Relaxed structures: Fm-3m KF(100) on Pnma BaI2(001)

10 cells of KF(100) on 3 of BaI2(001), with [001] along [1-10]; the film is strained by +3.6% and −2.2% in the plane and +0.1% along its normal. The learned potential PET-MAD placed the film on the substrate, for up to three pairs of terminations. DFT then relaxed up to 6 Å on each side of the interface, with the rest of the substrate held and the rest of the film rigid, and the same atoms of each slab alone.

The interface (24 Ba, 70 F, 48 I and 70 K atoms), relaxed in r2SCAN+rVV10:
212
Lattice="5.2851 8.8954 0 -10.5702 8.8954 0 0 0 51.84" pbc="T T F"
I -6.616 8.767 6.726
I -1.33 8.767 6.726
I 3.955 8.767 6.726
I 1.316 3.152 7.534
I -3.969 12.047 7.534
I 1.316 12.047 7.534
Ba -3.974 6.72 7.584
Ba 1.312 6.72 7.584
Ba -3.973 15.615 7.584
I -6.616 5.596 9.391
I -1.331 5.597 9.391
I -6.616 14.492 9.391
Ba -1.334 2.142 9.687
Ba -6.619 11.037 9.687
Ba -1.334 11.037 9.687
I -9.252 8.65 10.432
I -3.967 8.65 10.432
I 1.318 8.65 10.432
I -3.964 4.21 12.126
I 1.321 4.21 12.126
I -3.964 13.105 12.126
Ba -6.606 6.656 12.642
Ba -1.321 6.655 12.642
Ba -6.606 15.551 12.642
I -1.321 1.275 13.175
I -6.606 10.17 13.175
I -1.321 10.17 13.175
I -3.964 7.62 14.67
I 1.321 7.621 14.67
I -3.964 16.516 14.67
Ba 1.321 2.24 15.203
Ba -3.964 11.135 15.203
Ba 1.321 11.135 15.203
I -1.321 4.686 15.719
I -6.606 13.581 15.719
I -1.321 13.581 15.719
I -6.606 9.133 17.474
I -1.321 9.133 17.474
I 3.964 9.133 17.474
Ba -3.964 6.688 17.99
Ba 1.321 6.688 17.99
Ba -3.964 15.583 17.99
I 1.321 3.173 18.523
I -3.964 12.068 18.523
I 1.321 12.068 18.523
I -6.606 5.723 20.018
I -1.321 5.723 20.018
I -6.606 14.618 20.018
Ba -1.321 2.208 20.551
Ba -6.606 11.103 20.551
Ba -1.321 11.103 20.551
I -9.249 8.657 21.067
I -3.964 8.657 21.067
I 1.321 8.657 21.067
I 1.315 4.211 22.727
I -3.953 4.184 22.78
I -3.966 13.142 22.764
Ba -1.372 6.68 23.35
Ba -6.615 15.537 23.352
Ba -6.566 6.563 23.47
I -1.24 1.137 23.822
I -6.666 10.018 23.824
I -1.324 10.074 23.863
I 1.299 7.536 25.56
Ba -4.079 11.17 25.708
Ba 1.315 2.283 25.774
I -4.021 7.627 25.808
Ba 1.484 10.992 25.802
I -3.914 16.475 25.788
I -1.321 4.515 26.125
I -6.655 13.428 26.161
I -1.259 13.177 26.317
F 2.334 10.418 28.124
F -4.845 11.275 28.084
F -9.262 10.961 28.332
K -6.614 9.415 28.892
K -4.113 14.037 28.894
K -2.125 6.859 28.966
K 1.533 7.83 29.028
K -5.091 17.414 28.991
K -1.25 3.4 29.221
K 2.429 4.466 29.181
K -5.778 6.021 29.197
F -0.687 9.108 29.344
K 0.286 11.519 29.343
F -3.483 4.668 29.438
F 0.193 5.572 29.428
F -8.113 7.384 29.369
K -2.934 10.288 29.371
F -6.626 15.431 29.378
F -4.429 8.212 29.454
F -1.998 12.691 29.559
F -6.882 9.665 31.765
F -7.875 13.085 31.822
F -5.313 17.677 31.763
F -1.002 3.279 31.864
K -3.448 4.738 31.936
K 0.233 5.621 31.92
F -2.097 6.914 31.94
K -8.162 7.351 31.871
F 1.626 7.827 31.876
K -4.47 8.215 31.936
K -0.769 9.098 31.905
K 2.89 10.023 31.946
K -9.214 10.912 31.887
F 0.584 11.332 31.934
K -5.491 11.808 31.917
F -4.27 14.036 31.882
K -6.582 15.383 31.883
F -5.818 6.028 31.953
F -3.188 10.478 31.961
K -1.879 12.735 31.997
K -1.043 3.358 34.546
F -3.421 4.693 34.546
F 0.278 5.582 34.546
K -5.8 6.027 34.546
K -2.1 6.917 34.546
F -8.178 7.361 34.546
K 1.599 7.806 34.546
F -4.479 8.251 34.546
F -0.779 9.14 34.546
K -6.857 9.585 34.546
F 2.921 10.03 34.546
K -3.157 10.475 34.546
F -9.235 10.92 34.546
K 0.542 11.364 34.546
F -5.536 11.809 34.546
F -1.836 12.699 34.546
K -7.914 13.143 34.546
K -4.214 14.033 34.546
F -6.593 15.367 34.546
K -5.271 17.591 34.546
F -1.043 3.358 37.186
K -3.421 4.693 37.186
K 0.278 5.582 37.186
F -5.8 6.027 37.186
F -2.1 6.917 37.186
K -8.178 7.361 37.186
F 1.599 7.806 37.186
K -4.479 8.251 37.186
K -0.779 9.14 37.186
F -6.857 9.585 37.186
K 2.921 10.03 37.186
F -3.157 10.475 37.186
K -9.235 10.92 37.186
F 0.542 11.364 37.186
K -5.536 11.809 37.186
K -1.836 12.699 37.186
F -7.914 13.143 37.186
F -4.214 14.033 37.186
K -6.593 15.367 37.186
F -5.271 17.591 37.186
K -1.043 3.358 39.825
F -3.421 4.693 39.825
F 0.278 5.582 39.825
K -5.8 6.027 39.825
K -2.1 6.917 39.825
F -8.178 7.361 39.825
K 1.599 7.806 39.825
F -4.479 8.251 39.825
F -0.779 9.14 39.825
K -6.857 9.585 39.825
F 2.921 10.03 39.825
K -3.157 10.475 39.825
F -9.235 10.92 39.825
K 0.542 11.364 39.825
F -5.536 11.809 39.825
F -1.836 12.699 39.825
K -7.914 13.143 39.825
K -4.214 14.033 39.825
F -6.593 15.367 39.825
K -5.271 17.591 39.825
F -1.043 3.367 42.478
K -3.412 4.7 42.467
K 0.287 5.589 42.467
F -5.8 6.035 42.478
F -2.1 6.925 42.478
K -8.169 7.369 42.467
F 1.599 7.814 42.478
K -4.469 8.258 42.467
K -0.77 9.148 42.467
F -6.857 9.594 42.478
K 2.93 10.037 42.467
F -3.157 10.483 42.478
K -9.226 10.927 42.467
F 0.542 11.373 42.478
K -5.527 11.816 42.467
K -1.827 12.706 42.467
F -7.914 13.152 42.478
F -4.214 14.041 42.478
K -6.583 15.374 42.467
F -5.271 17.599 42.478
K -1.043 3.359 45.108
F -3.422 4.693 45.086
F 0.277 5.582 45.086
K -5.8 6.027 45.108
K -2.1 6.917 45.108
F -8.179 7.361 45.086
K 1.599 7.806 45.108
F -4.479 8.251 45.086
F -0.78 9.14 45.086
K -6.857 9.585 45.108
F 2.92 10.03 45.086
K -3.157 10.475 45.108
F -9.236 10.919 45.086
K 0.542 11.364 45.108
F -5.536 11.809 45.086
F -1.837 12.698 45.086
K -7.914 13.143 45.108
K -4.214 14.033 45.108
F -6.593 15.367 45.086
K -5.271 17.591 45.108

The strained slab of Fm-3m KF(100) alone (70 F and 70 K atoms), relaxed in r2SCAN+rVV10:
140
Lattice="5.2851 8.8954 0 -10.5702 8.8954 0 0 0 30.24" pbc="T T F"
K -1.036 3.355 7.197
F -3.415 4.689 7.215
F 0.285 5.579 7.215
K -5.793 6.024 7.197
K -2.093 6.913 7.197
F -8.171 7.358 7.215
K 1.607 7.803 7.197
F -4.472 8.248 7.215
F -0.772 9.137 7.215
K -6.849 9.582 7.197
F 2.927 10.027 7.215
K -3.15 10.471 7.197
F -9.228 10.916 7.215
K 0.55 11.361 7.197
F -5.529 11.806 7.215
F -1.829 12.695 7.215
K -7.907 13.14 7.197
K -4.207 14.029 7.197
F -6.586 15.364 7.215
K -5.264 17.588 7.197
F -1.037 3.355 9.834
K -3.414 4.689 9.842
K 0.285 5.579 9.842
F -5.793 6.024 9.834
F -2.094 6.914 9.834
K -8.171 7.358 9.842
F 1.606 7.803 9.834
K -4.471 8.247 9.842
K -0.772 9.137 9.842
F -6.85 9.582 9.834
K 2.928 10.026 9.842
F -3.151 10.472 9.834
K -9.228 10.916 9.842
F 0.549 11.361 9.834
K -5.528 11.806 9.842
K -1.829 12.695 9.842
F -7.907 13.14 9.834
F -4.208 14.03 9.834
K -6.585 15.364 9.842
F -5.265 17.588 9.834
K -1.035 3.354 12.481
F -3.414 4.689 12.481
F 0.286 5.578 12.481
K -5.792 6.023 12.481
K -2.093 6.913 12.481
F -8.17 7.357 12.481
K 1.607 7.802 12.481
F -4.471 8.247 12.481
F -0.771 9.136 12.481
K -6.849 9.581 12.481
F 2.928 10.026 12.481
K -3.15 10.471 12.481
F -9.227 10.916 12.481
K 0.55 11.36 12.481
F -5.528 11.805 12.481
F -1.828 12.695 12.481
K -7.906 13.139 12.481
K -4.207 14.029 12.481
F -6.585 15.363 12.481
K -5.264 17.587 12.481
F -1.035 3.354 15.12
K -3.414 4.689 15.12
K 0.286 5.578 15.12
F -5.792 6.023 15.12
F -2.093 6.913 15.12
K -8.17 7.357 15.12
F 1.607 7.802 15.12
K -4.471 8.247 15.12
K -0.771 9.136 15.12
F -6.849 9.581 15.12
K 2.928 10.026 15.12
F -3.15 10.471 15.12
K -9.227 10.916 15.12
F 0.55 11.36 15.12
K -5.528 11.805 15.12
K -1.828 12.695 15.12
F -7.906 13.139 15.12
F -4.207 14.029 15.12
K -6.585 15.363 15.12
F -5.264 17.587 15.12
K -1.035 3.354 17.76
F -3.414 4.689 17.76
F 0.286 5.578 17.76
K -5.792 6.023 17.76
K -2.093 6.913 17.76
F -8.17 7.357 17.76
K 1.607 7.802 17.76
F -4.471 8.247 17.76
F -0.771 9.136 17.76
K -6.849 9.581 17.76
F 2.928 10.026 17.76
K -3.15 10.471 17.76
F -9.227 10.916 17.76
K 0.55 11.36 17.76
F -5.528 11.805 17.76
F -1.828 12.695 17.76
K -7.906 13.139 17.76
K -4.207 14.029 17.76
F -6.585 15.363 17.76
K -5.264 17.587 17.76
F -1.036 3.363 20.413
K -3.405 4.696 20.401
K 0.295 5.585 20.401
F -5.792 6.031 20.413
F -2.093 6.921 20.413
K -8.161 7.365 20.401
F 1.607 7.811 20.413
K -4.462 8.254 20.401
K -0.762 9.144 20.401
F -6.849 9.59 20.413
K 2.937 10.033 20.401
F -3.15 10.479 20.413
K -9.218 10.923 20.401
F 0.55 11.369 20.413
K -5.519 11.812 20.401
K -1.819 12.702 20.401
F -7.906 13.148 20.413
F -4.207 14.037 20.413
K -6.576 15.37 20.401
F -5.264 17.596 20.413
K -1.036 3.355 23.043
F -3.415 4.689 23.021
F 0.285 5.578 23.021
K -5.792 6.023 23.043
K -2.093 6.913 23.043
F -8.171 7.357 23.021
K 1.607 7.802 23.043
F -4.472 8.247 23.021
F -0.772 9.136 23.021
K -6.849 9.581 23.043
F 2.928 10.026 23.021
K -3.15 10.471 23.043
F -9.228 10.915 23.021
K 0.55 11.36 23.043
F -5.529 11.805 23.021
F -1.829 12.694 23.021
K -7.906 13.139 23.043
K -4.207 14.029 23.043
F -6.586 15.363 23.021
K -5.264 17.587 23.043
